Relaxed crystal structures

La2PbTe (P4/mmm), relaxed in r2SCAN+rVV10:
{"group": "P4/mmm", "cell": {"a": 4.628, "c": 6.526}, "sites": [["La", "1a", 0, 0, 0], ["La", "1d", 0.5, 0.5, 0.5], ["Pb", "1b", 0, 0, 0.5], ["Te", "1c", 0.5, 0.5, 0]]}

La2PbTe (R-3m), relaxed in r2SCAN+rVV10:
{"group": "R-3m", "cell": {"a": 4.648, "c": 22.664}, "sites": [["Pb", "3a", 0, 0, 0], ["Te", "3b", 0, 0, 0.5], ["La", "6c", 0, 0, 0.2532]]}

In2TeSe (P-3m1), relaxed in r2SCAN+rVV10:
{"group": "P-3m1", "cell": {"a": 4.168, "c": 17.334}, "sites": [["Se", "2d", "1/3", "2/3", 0.0887], ["In", "2d", "1/3", "2/3", 0.8432], ["In", "2d", "1/3", "2/3", 0.6826], ["Te", "2d", "1/3", "2/3", 0.4015]]}

NaLiZnTe2 (P3m1), relaxed in r2SCAN+rVV10:
{"group": "P3m1", "cell": {"a": 4.44, "c": 7.527}, "sites": [["Na", "1a", 0, 0, 0], ["Li", "1b", "1/3", "2/3", 0.3395], ["Zn", "1c", "2/3", "1/3", 0.5826], ["Te", "1b", "1/3", "2/3", 0.7162], ["Te", "1c", "2/3", "1/3", 0.2353]]}

KZnScTe3 (Cmcm), relaxed in r2SCAN+rVV10:
{"group": "Cmcm", "cell": {"a": 4.23, "b": 15.397, "c": 11.19}, "sites": [["K", "4c", 0, 0.2468, 0.25], ["Zn", "4c", 0, 0.5366, 0.25], ["Sc", "4a", 0, 0, 0], ["Te", "4c", 0, 0.9303, 0.25], ["Te", "8f", 0, 0.3724, 0.5527]]}
